Relaxed crystal structures

MnPd3Te4 (P-3m1), relaxed in r2SCAN:
{"group": "P-3m1", "cell": {"a": 4.227, "c": 11.48}, "sites": [["Mn", "1a", 0, 0, 0], ["Pd", "2c", 0, 0, 0.2487], ["Pd", "1b", 0, 0, 0.5], ["Te", "2d", "1/3", "2/3", 0.1308], ["Te", "2d", "2/3", "1/3", 0.381]]}

Ca4MnTe5 (R-3m), relaxed in r2SCAN:
{"group": "R-3m", "cell": {"a": 4.436, "c": 54.443}, "sites": [["Mn", "3a", 0, 0, 0], ["Ca", "6c", 0, 0, 0.3972], ["Ca", "6c", 0, 0, 0.2009], ["Te", "6c", 0, 0, 0.3044], ["Te", "6c", 0, 0, 0.0981], ["Te", "3b", 0, 0, 0.5]]}

Mn2Pd3Ag15 (R-3m), relaxed in r2SCAN:
{"group": "R-3m", "cell": {"a": 2.894, "c": 138.257}, "sites": [["Pd", "3a", 0, 0, 0], ["Mn", "6c", 0, 0, 0.3486], ["Pd", "6c", 0, 0, 0.6966], ["Ag", "6c", 0, 0, 0.0468], ["Ag", "6c", 0, 0, 0.3972], ["Ag", "6c", 0, 0, 0.7476], ["Ag", "6c", 0, 0, 0.0981], ["Ag", "6c", 0, 0, 0.4486], ["Ag", "6c", 0, 0, 0.799], ["Ag", "6c", 0, 0, 0.1495], ["Ag", "3b", 0, 0, 0.5]]}

MnPdHg8 (I4/mmm), relaxed in r2SCAN:
{"group": "I4/mmm", "cell": {"a": 3.05, "c": 105.997}, "sites": [["Mn", "4e", 0, 0, 0.2427], ["Pd", "4e", 0, 0, 0.2716], ["Hg", "4e", 0, 0, 0.014], ["Hg", "4e", 0, 0, 0.0421], ["Hg", "4e", 0, 0, 0.0702], ["Hg", "4e", 0, 0, 0.0983], ["Hg", "4e", 0, 0, 0.1265], ["Hg", "4e", 0, 0, 0.1545], ["Hg", "4e", 0, 0, 0.1824], ["Hg", "4e", 0, 0, 0.2099]]}

CaMnTe2 (P3m1), relaxed in r2SCAN:
{"group": "P3m1", "cell": {"a": 4.509, "c": 7.422}, "sites": [["Ca", "1a", 0, 0, 0], ["Mn", "1b", "1/3", "2/3", 0.4358], ["Te", "1b", "1/3", "2/3", 0.7894], ["Te", "1c", "2/3", "1/3", 0.2902]]}

MnPdHg8 (Pm-3m), relaxed in r2SCAN:
{"group": "Pm-3m", "cell": {"a": 6.321}, "sites": [["Mn", "1a", 0, 0, 0], ["Pd", "1b", 0.5, 0.5, 0.5], ["Hg", "8g", 0.2499, 0.2499, 0.2499]]}

MnPdHg8 (I4mm), relaxed in r2SCAN:
{"group": "I4mm", "cell": {"a": 2.993, "c": 108.846}, "sites": [["Mn", "2a", 0, 0, 0], ["Pd", "2a", 0, 0, 0.5154], ["Mn", "2a", 0, 0, 0.0313], ["Pd", "2a", 0, 0, 0.5463], ["Hg", "2a", 0, 0, 0.065], ["Hg", "2a", 0, 0, 0.092], ["Hg", "2a", 0, 0, 0.1195], ["Hg", "2a", 0, 0, 0.1473], ["Hg", "2a", 0, 0, 0.1752], ["Hg", "2a", 0, 0, 0.2031], ["Hg", "2a", 0, 0, 0.231], ["Hg", "2a", 0, 0, 0.2589], ["Hg", "2a", 0, 0, 0.2867], ["Hg", "2a", 0, 0, 0.3146], ["Hg", "2a", 0, 0, 0.3424], ["Hg", "2a", 0, 0, 0.3704], ["Hg", "2a", 0, 0, 0.3984], ["Hg", "2a", 0, 0, 0.4262], ["Hg", "2a", 0, 0, 0.4537], ["Hg", "2a", 0, 0, 0.4808]]}

MnPdHg8 (Pm), relaxed in r2SCAN:
{"group": "Pm", "cell": {"a": 2.975, "b": 3.305, "c": 48.31, "beta": 91.26}, "sites": [["Mn", "1a", 0, 0, 0], ["Mn", "1a", 0.023, 0, 0.0632], ["Pd", "1b", 0.489, 0.5, 0.9693], ["Pd", "1b", 0.5118, 0.5, 0.032], ["Hg", "1a", 0.559, 0, 0.1572], ["Hg", "1a", 0.6186, 0, 0.2679], ["Hg", "1a", 0.6638, 0, 0.3792], ["Hg", "1a", 0.7478, 0, 0.4903], ["Hg", "1a", 0.8174, 0, 0.6012], ["Hg", "1a", 0.8765, 0, 0.7122], ["Hg", "1a", 0.9501, 0, 0.823], ["Hg", "1a", 0.9748, 0, 0.9313], ["Hg", "1b", 0.5374, 0.5, 0.1032], ["Hg", "1b", 0.5883, 0.5, 0.2123], ["Hg", "1b", 0.6399, 0.5, 0.3236], ["Hg", "1b", 0.6991, 0.5, 0.4348], ["Hg", "1b", 0.7897, 0.5, 0.5457], ["Hg", "1b", 0.8403, 0.5, 0.6567], ["Hg", "1b", 0.918, 0.5, 0.7677], ["Hg", "1b", 0.9591, 0.5, 0.8778]]}
